Relaxed structures: Pnna BiTaO4(010) on Pbam Ca2SnO4(010)

2 cells of BiTaO4(010) on 3 of Ca2SnO4(010), with [100] along [100]; the film is strained by +2.0% and −1.2% in the plane and +0.2% along its normal. The learned potential PET-MAD placed the film on the substrate, for up to three pairs of terminations. DFT then relaxed up to 6 Å on each side of the interface, with the rest of the substrate held and the rest of the film rigid, and the same atoms of each slab alone.

The interface (16 Bi, 24 Ca, 112 O, 12 Sn and 16 Ta atoms), relaxed in r2SCAN+rVV10:
180
Lattice="0 5.7479 0 -9.8038 0 0 0 0 56" pbc="T T F"
O -8.172 3.879 6.998
O -4.905 3.879 6.998
O -1.637 3.879 6.998
Ca -6.538 5.237 7.235
Ca -3.27 5.237 7.235
Ca -0.002 5.237 7.235
O -6.536 1.515 8.304
O -3.268 1.515 8.304
O 0 1.515 8.304
Sn -8.17 2.851 8.734
Sn -4.902 2.851 8.734
Sn -1.634 2.851 8.734
O -6.537 4.139 9.314
O -3.268 4.139 9.314
O -0.001 4.139 9.314
Ca -9.803 0.41 10.555
Ca -6.535 0.41 10.555
Ca -3.267 0.41 10.555
O -8.17 2.075 10.616
O -4.902 2.075 10.616
O -1.634 2.075 10.616
O -8.171 4.96 11.732
O -4.903 4.96 11.732
O -1.635 4.96 11.732
Ca -6.536 3.277 11.829
Ca -3.268 3.277 11.829
Ca 0 3.277 11.829
O -6.536 1.305 13.112
O -3.268 1.305 13.112
O 0 1.305 13.112
Sn -8.17 0 13.587
Sn -4.902 0 13.587
Sn -1.634 0 13.587
O -6.536 4.443 14.063
O -3.268 4.443 14.063
O 0 4.443 14.063
Ca -6.536 2.471 15.346
Ca -3.268 2.471 15.346
Ca 0 2.471 15.346
O -8.17 0.786 15.458
O -4.902 0.786 15.458
O -1.634 0.786 15.458
O -8.17 3.66 16.557
O -4.902 3.66 16.557
O -1.634 3.66 16.557
Ca -6.536 5.345 16.669
Ca -3.268 5.345 16.669
Ca 0 5.345 16.669
O -6.536 1.569 17.952
O -3.268 1.569 17.952
O 0 1.569 17.952
Sn -8.17 2.874 18.428
Sn -4.902 2.874 18.428
Sn -1.634 2.874 18.428
O -6.536 4.179 18.903
O -3.268 4.179 18.903
O 0 4.179 18.903
Ca -9.798 0.4 20.157
Ca -6.541 0.411 20.187
Ca -3.258 0.411 20.181
O -8.183 2.096 20.3
O -4.913 2.082 20.279
O -1.606 2.097 20.297
O -4.938 4.91 21.341
Ca -6.551 3.286 21.432
O -1.565 4.978 21.388
Ca -3.245 3.273 21.541
O -8.191 4.982 21.46
Ca -0.006 3.287 21.552
O -3.29 1.226 22.532
O -6.493 1.309 22.735
O -9.789 1.368 22.893
Sn -1.684 0.095 23.223
Sn -4.817 5.731 23.169
Sn -8.191 0.07 23.305
O -3.226 4.465 23.658
O -6.561 4.481 23.782
O -0.031 4.564 23.924
Ca -6.267 2.482 24.769
O -4.901 0.721 25.023
O -1.84 1.096 25.028
O -7.943 1.046 25.117
Ca -9.764 2.442 25.275
Bi -6.409 5.461 26.325
Ca -3.552 2.018 26.507
Bi -1.443 5.222 26.467
O -5.722 1.572 27.127
O -9.371 4.23 27.113
O -4.543 4.197 27.081
O -0.521 1.274 27.233
O -2.756 0.286 28.11
O -2.401 3.122 28.239
O -7.613 0.304 28.41
O -7.329 3.264 28.482
Ta -8.761 4.617 28.905
Ta -3.906 4.552 28.866
Ta -6.311 1.813 28.977
Ta -1.262 1.752 28.963
O -5.173 0.048 29.46
O -4.815 2.878 29.54
O -9.763 2.913 29.612
O -0.387 5.731 29.563
O -2.202 1.5 30.697
O -3.019 4.389 30.685
O -7.021 1.557 30.794
O -8.015 4.448 30.795
Bi -8.609 2.484 31.893
Bi -3.707 2.484 31.893
Bi -6.429 5.362 31.887
Bi -1.527 5.362 31.887
O -7.929 0.579 33.05
O -3.027 0.579 33.05
O -7.112 3.456 33.051
O -2.21 3.456 33.051
O -5.039 1.886 34.189
O -0.138 1.886 34.189
O -5.095 4.759 34.194
O -0.193 4.759 34.194
Ta -8.741 0.285 34.839
Ta -3.839 0.285 34.839
Ta -6.291 3.16 34.834
Ta -1.389 3.16 34.834
O -7.524 1.866 35.478
O -2.622 1.866 35.478
O -7.512 4.742 35.489
O -2.61 4.742 35.489
O -9.555 0.589 36.624
O -4.653 0.589 36.624
O -5.486 3.457 36.626
O -0.585 3.457 36.626
Bi -8.878 2.495 37.78
Bi -3.976 2.495 37.78
Bi -6.16 5.37 37.779
Bi -1.258 5.37 37.779
O -5.479 1.53 38.938
O -0.578 1.53 38.938
O -9.559 4.399 38.937
O -4.658 4.399 38.937
O -7.498 0.227 40.078
O -2.596 0.227 40.078
O -7.541 3.102 40.081
O -2.64 3.102 40.081
Ta -6.293 1.823 40.724
Ta -1.391 1.823 40.724
Ta -8.745 4.696 40.725
Ta -3.843 4.696 40.725
O -5.084 0.233 41.367
O -0.183 0.233 41.367
O -5.054 3.106 41.373
O -0.152 3.106 41.373
O -7.102 1.521 42.514
O -2.2 1.521 42.514
O -7.938 4.4 42.514
O -3.036 4.4 42.514
Bi -8.609 2.484 43.672
Bi -3.707 2.484 43.672
Bi -6.429 5.362 43.666
Bi -1.527 5.362 43.666
O -7.06 3.434 44.769
O -2.158 3.434 44.769
O -7.907 0.587 44.872
O -3.005 0.587 44.872
O -5.085 1.8 45.933
O -0.184 1.8 45.933
O -5.093 4.73 45.908
O -0.191 4.73 45.908
Ta -6.179 3.196 46.56
Ta -1.277 3.196 46.56
Ta -8.737 0.205 46.652
Ta -3.835 0.205 46.652
O -7.586 1.962 47.216
O -2.684 1.962 47.216
O -7.52 4.662 47.196
O -2.618 4.662 47.196
O -5.358 3.333 48.308
O -0.456 3.333 48.308
O -9.383 0.602 48.439
O -4.481 0.602 48.439
Bi -8.584 2.415 49.021
Bi -3.682 2.415 49.021

The strained slab of Pnna BiTaO4(010) alone (16 Bi, 64 O and 16 Ta atoms), relaxed in r2SCAN+rVV10:
96
Lattice="0 5.7479 0 -9.8038 0 0 0 0 35.84" pbc="T T F"
Bi -6.524 5.207 6.793
Bi -1.621 5.207 6.793
O -5.7 1.357 7.253
O -0.798 1.357 7.253
O -9.624 4.426 7.382
O -4.722 4.426 7.382
O -7.353 3.305 8.416
O -2.451 3.304 8.416
O -7.541 0.185 8.521
O -2.639 0.185 8.52
Ta -6.301 1.85 9
Ta -1.399 1.85 9
Ta -8.874 4.603 9.157
Ta -3.972 4.603 9.157
O -4.926 2.971 9.747
O -0.024 2.971 9.747
O -5.132 0.191 9.751
O -0.23 0.19 9.751
O -7.125 1.527 10.809
O -2.223 1.527 10.809
O -7.98 4.4 10.933
O -3.078 4.4 10.933
Bi -8.604 2.477 12.037
Bi -3.703 2.477 12.037
Bi -6.424 5.355 12.03
Bi -1.522 5.355 12.03
O -7.924 0.572 13.193
O -3.022 0.572 13.193
O -7.107 3.449 13.194
O -2.205 3.449 13.194
O -5.035 1.879 14.332
O -0.133 1.879 14.332
O -5.09 4.752 14.337
O -0.188 4.752 14.337
Ta -8.737 0.278 14.982
Ta -3.835 0.278 14.982
Ta -6.286 3.153 14.977
Ta -1.385 3.153 14.977
O -7.519 1.86 15.621
O -2.617 1.86 15.621
O -7.508 4.735 15.632
O -2.606 4.735 15.632
O -9.55 0.582 16.767
O -4.649 0.582 16.767
O -5.482 3.45 16.77
O -0.58 3.45 16.77
Bi -8.873 2.488 17.923
Bi -3.971 2.488 17.923
Bi -6.155 5.363 17.922
Bi -1.253 5.363 17.922
O -5.475 1.523 19.081
O -0.573 1.523 19.081
O -9.555 4.392 19.08
O -4.653 4.392 19.08
O -7.493 0.22 20.222
O -2.591 0.22 20.222
O -7.537 3.095 20.224
O -2.635 3.095 20.224
Ta -6.288 1.816 20.868
Ta -1.386 1.816 20.868
Ta -8.74 4.689 20.868
Ta -3.838 4.689 20.868
O -5.08 0.227 21.51
O -0.178 0.227 21.51
O -5.049 3.099 21.516
O -0.147 3.099 21.516
O -7.097 1.514 22.658
O -2.195 1.514 22.658
O -7.933 4.393 22.657
O -3.031 4.393 22.657
Bi -8.604 2.477 23.815
Bi -3.703 2.477 23.815
Bi -6.424 5.355 23.809
Bi -1.522 5.355 23.809
O -7.055 3.427 24.913
O -2.153 3.427 24.913
O -7.902 0.581 25.015
O -3 0.581 25.015
O -5.081 1.794 26.077
O -0.179 1.794 26.077
O -5.088 4.723 26.051
O -0.186 4.723 26.051
Ta -6.174 3.189 26.703
Ta -1.272 3.189 26.703
Ta -8.732 0.198 26.796
Ta -3.831 0.198 26.796
O -7.515 4.655 27.34
O -2.613 4.655 27.34
O -7.582 1.955 27.359
O -2.68 1.955 27.359
O -5.353 3.326 28.451
O -0.451 3.326 28.451
O -9.378 0.595 28.582
O -4.476 0.595 28.582
Bi -8.579 2.408 29.164
Bi -3.677 2.408 29.164

The interface (16 Bi, 24 Ca, 112 O, 12 Sn and 16 Ta atoms), relaxed in r2SCAN+rVV10:
180
Lattice="0 5.7479 0 -9.8038 0 0 0 0 56" pbc="T T F"
O -6.536 1.084 6.997
O -3.268 1.084 6.997
O 0 1.084 6.997
Sn -8.171 5.712 7.608
Sn -4.903 5.712 7.608
Sn -1.635 5.712 7.608
O -6.536 4.421 7.975
O -3.268 4.421 7.975
O 0 4.421 7.975
Ca -6.536 2.467 9.178
Ca -3.268 2.467 9.178
Ca 0 2.467 9.178
O -8.171 0.795 9.433
O -4.904 0.795 9.433
O -1.635 0.795 9.433
O -8.172 3.655 10.444
O -4.904 3.655 10.444
O -1.636 3.655 10.444
Ca -6.537 5.342 10.63
Ca -3.269 5.342 10.63
Ca -0.001 5.342 10.63
O -6.536 1.569 11.876
O -3.268 1.569 11.876
O 0 1.569 11.876
Sn -8.17 2.874 12.318
Sn -4.902 2.874 12.318
Sn -1.634 2.874 12.318
O -6.536 4.179 12.793
O -3.268 4.179 12.793
O 0 4.179 12.793
Ca -6.536 0.403 14.077
Ca -3.268 0.403 14.077
Ca 0 0.403 14.077
O -8.17 2.088 14.188
O -4.902 2.088 14.188
O -1.634 2.088 14.188
O -8.17 4.962 15.288
O -4.902 4.962 15.288
O -1.634 4.962 15.288
Ca -6.536 3.277 15.399
Ca -3.268 3.277 15.399
Ca 0 3.277 15.399
O -6.536 1.305 16.683
O -3.268 1.305 16.683
O 0 1.305 16.683
Sn -8.17 0 17.158
Sn -4.902 0 17.158
Sn -1.634 0 17.158
O -6.536 4.443 17.633
O -3.268 4.443 17.633
O 0 4.443 17.633
Ca -6.536 2.471 18.917
Ca -3.268 2.471 18.917
Ca 0 2.471 18.917
O -8.17 0.786 19.029
O -4.902 0.786 19.029
O -1.634 0.786 19.029
O -4.904 3.639 20.136
O -8.157 3.655 20.107
O -1.645 3.663 20.092
Ca -9.797 5.331 20.174
Ca -6.53 5.339 20.226
Ca -3.281 5.339 20.21
O -9.795 1.606 21.465
O -3.274 1.585 21.532
O -6.537 1.588 21.56
Sn -8.151 2.92 22.005
Sn -1.648 2.917 21.973
Sn -4.908 2.914 22.054
O -9.801 4.192 22.369
O -6.53 4.226 22.404
O -3.279 4.215 22.401
Ca -0.066 0.442 23.48
Ca -3.215 0.412 23.628
Ca -6.519 0.449 23.665
O -8.183 2.207 23.939
O -1.623 2.158 23.855
O -4.883 2.151 23.973
O -8.225 5.176 24.701
O -1.579 5.047 24.754
O -4.956 5.014 24.941
Ca -0.046 3.497 24.965
Ca -3.168 3.465 25.171
Ca -6.67 3.464 25.406
Bi -8.954 0.491 26.473
Bi -4.415 0.583 26.654
O -7.121 1.473 26.98
O -2.436 1.581 27.145
O -8.354 4.3 27.077
O -3.43 4.497 27.2
O -5.172 2.625 28.342
O -0.247 2.558 28.325
O -0.552 5.514 28.316
O -5.459 5.572 28.392
Ta -1.731 1.206 28.87
Ta -9.084 4.019 28.913
Ta -6.654 1.3 28.964
Ta -4.052 4.017 28.957
O -7.993 0.07 29.412
O -7.602 2.947 29.536
O -3.045 0.021 29.58
O -2.679 2.896 29.603
O -0.884 1.412 30.746
O -9.791 4.272 30.733
O -4.899 4.274 30.749
O -5.844 1.382 30.757
Bi -9.166 0.452 31.886
Bi -4.264 0.452 31.886
Bi -6.444 3.33 31.892
Bi -1.543 3.33 31.892
O -4.947 2.359 33.049
O -0.045 2.359 33.049
O -5.764 5.236 33.048
O -0.862 5.236 33.048
O -7.832 1.055 34.193
O -2.93 1.055 34.193
O -7.777 3.929 34.187
O -2.875 3.929 34.187
Ta -9.028 2.655 34.832
Ta -4.126 2.655 34.832
Ta -6.577 5.53 34.838
Ta -1.675 5.53 34.838
O -5.347 1.073 35.487
O -0.446 1.073 35.487
O -5.359 3.948 35.477
O -0.457 3.948 35.477
O -8.224 2.357 36.625
O -3.322 2.357 36.625
O -7.39 5.226 36.623
O -2.488 5.226 36.623
Bi -8.897 0.445 37.778
Bi -3.995 0.445 37.778
Bi -6.713 3.32 37.778
Bi -1.811 3.32 37.778
O -7.395 1.415 38.935
O -2.493 1.415 38.935
O -8.216 4.284 38.936
O -3.315 4.284 38.936
O -5.377 2.712 40.08
O -0.475 2.712 40.08
O -5.333 5.588 40.077
O -0.431 5.588 40.077
Ta -6.58 1.118 40.723
Ta -1.678 1.118 40.723
Ta -9.03 3.991 40.723
Ta -4.128 3.991 40.723
O -7.791 2.709 41.371
O -2.889 2.709 41.371
O -7.822 5.581 41.366
O -2.92 5.581 41.366
O -5.773 1.415 42.513
O -0.871 1.415 42.513
O -4.937 4.294 42.513
O -0.035 4.294 42.513
Bi -9.166 0.452 43.664
Bi -4.264 0.452 43.664
Bi -6.444 3.33 43.671
Bi -1.543 3.33 43.671
O -9.797 2.38 44.768
O -4.895 2.38 44.768
O -5.742 5.227 44.87
O -0.841 5.227 44.87
O -7.83 1.085 45.906
O -2.928 1.085 45.906
O -7.823 4.014 45.932
O -2.921 4.014 45.932
Ta -8.916 2.618 46.559
Ta -4.014 2.618 46.559
Ta -6.572 5.61 46.651
Ta -1.671 5.61 46.651
O -5.355 1.153 47.195
O -0.453 1.153 47.195
O -5.422 3.852 47.215
O -0.52 3.852 47.215
O -8.095 2.482 48.306
O -3.193 2.482 48.306
O -7.218 5.213 48.437
O -2.317 5.213 48.437
Bi -6.419 3.399 49.02
Bi -1.517 3.399 49.02

The interface (16 Bi, 24 Ca, 112 O, 12 Sn and 16 Ta atoms), relaxed in r2SCAN+rVV10:
180
Lattice="0 5.7479 0 -9.8038 0 0 0 0 56" pbc="T T F"
O -8.17 0.706 7.235
O -4.902 0.706 7.235
O -1.634 0.706 7.235
Ca -6.535 2.175 7.237
Ca -3.267 2.175 7.237
Ca 0.001 2.175 7.237
O -8.17 3.589 8.214
O -4.902 3.589 8.214
O -1.634 3.589 8.214
Ca -6.535 5.294 8.363
Ca -3.267 5.294 8.363
Ca 0 5.294 8.363
O -6.537 1.556 9.683
O -3.269 1.556 9.683
O -0.001 1.556 9.683
Sn -8.17 2.86 10.119
Sn -4.902 2.86 10.119
Sn -1.634 2.86 10.119
O -6.536 4.165 10.593
O -3.268 4.165 10.593
O 0 4.165 10.593
Ca -6.536 0.403 11.876
Ca -3.268 0.403 11.876
Ca 0 0.403 11.876
O -8.17 2.088 11.987
O -4.902 2.088 11.987
O -1.634 2.088 11.987
O -8.17 4.962 13.087
O -4.902 4.962 13.087
O -1.634 4.962 13.087
Ca -6.536 3.277 13.198
Ca -3.268 3.277 13.198
Ca 0 3.277 13.198
O -6.536 1.305 14.482
O -3.268 1.305 14.482
O 0 1.305 14.482
Sn -8.17 0 14.957
Sn -4.902 0 14.957
Sn -1.634 0 14.957
O -6.536 4.443 15.432
O -3.268 4.443 15.432
O 0 4.443 15.432
Ca -6.536 2.471 16.716
Ca -3.268 2.471 16.716
Ca 0 2.471 16.716
O -8.17 0.786 16.827
O -4.902 0.786 16.827
O -1.634 0.786 16.827
O -8.17 3.66 17.927
O -4.902 3.66 17.927
O -1.634 3.66 17.927
Ca -6.536 5.345 18.038
Ca -3.268 5.345 18.038
Ca 0 5.345 18.038
O -6.536 1.569 19.322
O -3.268 1.569 19.322
O 0 1.569 19.322
Sn -8.17 2.874 19.797
Sn -4.902 2.874 19.797
Sn -1.634 2.874 19.797
O -6.544 4.168 20.252
O -3.249 4.171 20.269
O -0.013 4.19 20.254
Ca -6.575 0.411 21.492
Ca -3.225 0.414 21.511
Ca -0.017 0.389 21.573
O -8.204 2.102 21.677
O -4.892 2.082 21.658
O -1.621 2.111 21.684
O -4.882 4.987 22.552
O -8.207 4.992 22.742
Ca -6.544 3.288 22.841
Ca -3.259 3.311 22.799
O -1.63 5.019 22.886
Ca -0.02 3.285 22.974
O -6.539 1.308 24.091
O -3.312 1.289 24.213
Sn -4.956 0.012 24.386
O -0.005 1.309 24.405
Sn -8.12 5.745 24.652
O -6.458 4.495 24.841
Sn -1.635 5.727 24.848
O -3.394 4.462 24.908
O -9.747 4.499 25.086
Bi -8.536 2.769 26.428
Bi -3.601 2.76 26.36
O -7.776 0.412 26.681
O -2.369 0.373 26.807
O -6.512 2.986 27.039
O -1.649 3.134 26.978
O -4.24 4.265 27.998
O -9.396 1.664 28.144
O -9.188 4.264 28.054
O -4.482 1.527 28.168
Ta -8.144 0.054 28.576
Ta -3.196 0.057 28.553
Ta -5.8 2.923 28.756
Ta -0.942 2.98 28.769
O -6.746 4.608 29.239
O -1.835 4.62 29.347
O -6.997 1.587 29.351
O -2.107 1.635 29.355
O -8.969 0.221 30.382
O -3.995 0.186 30.439
O -0.03 3.103 30.549
O -4.931 3.103 30.554
Bi -8.259 2.149 31.63
Bi -3.357 2.149 31.63
Bi -5.537 5.027 31.636
Bi -0.635 5.027 31.636
O -9.758 1.185 32.793
O -4.857 1.185 32.793
O -8.941 4.056 32.794
O -4.039 4.056 32.794
O -6.925 2.752 33.937
O -2.023 2.752 33.937
O -6.869 5.626 33.932
O -1.967 5.626 33.932
Ta -5.669 1.479 34.582
Ta -0.767 1.479 34.582
Ta -8.121 4.351 34.577
Ta -3.219 4.351 34.577
O -9.342 2.77 35.232
O -4.44 2.77 35.232
O -9.354 5.645 35.221
O -4.452 5.645 35.221
O -6.483 1.175 36.367
O -1.581 1.175 36.367
O -7.316 4.054 36.37
O -2.414 4.054 36.37
Bi -7.989 2.142 37.523
Bi -3.088 2.142 37.523
Bi -5.806 5.017 37.523
Bi -0.904 5.017 37.523
O -7.309 0.233 38.681
O -2.407 0.233 38.681
O -6.487 3.112 38.68
O -1.585 3.112 38.68
O -9.328 1.536 39.822
O -4.426 1.536 39.822
O -9.371 4.409 39.824
O -4.469 4.409 39.824
Ta -5.673 2.815 40.468
Ta -0.771 2.815 40.468
Ta -8.123 5.688 40.468
Ta -3.221 5.688 40.468
O -6.914 1.53 41.11
O -2.012 1.53 41.11
O -6.883 4.405 41.116
O -1.982 4.405 41.116
O -8.932 0.243 42.258
O -4.03 0.243 42.258
O -9.768 3.112 42.257
O -4.866 3.112 42.257
Bi -8.259 2.149 43.409
Bi -3.357 2.149 43.409
Bi -5.537 5.027 43.415
Bi -0.635 5.027 43.415
O -8.889 4.077 44.513
O -3.988 4.077 44.513
O -9.737 1.176 44.615
O -4.835 1.176 44.615
O -6.922 2.781 45.651
O -2.021 2.781 45.651
O -6.915 5.711 45.677
O -2.013 5.711 45.677
Ta -8.009 4.315 46.303
Ta -3.107 4.315 46.303
Ta -5.665 1.558 46.395
Ta -0.763 1.558 46.395
O -9.35 2.85 46.94
O -4.448 2.85 46.94
O -9.416 5.549 46.959
O -4.514 5.549 46.959
O -7.188 4.178 48.051
O -2.286 4.178 48.051
O -6.311 1.162 48.182
O -1.409 1.162 48.182
Bi -5.512 5.096 48.764
Bi -0.61 5.096 48.764
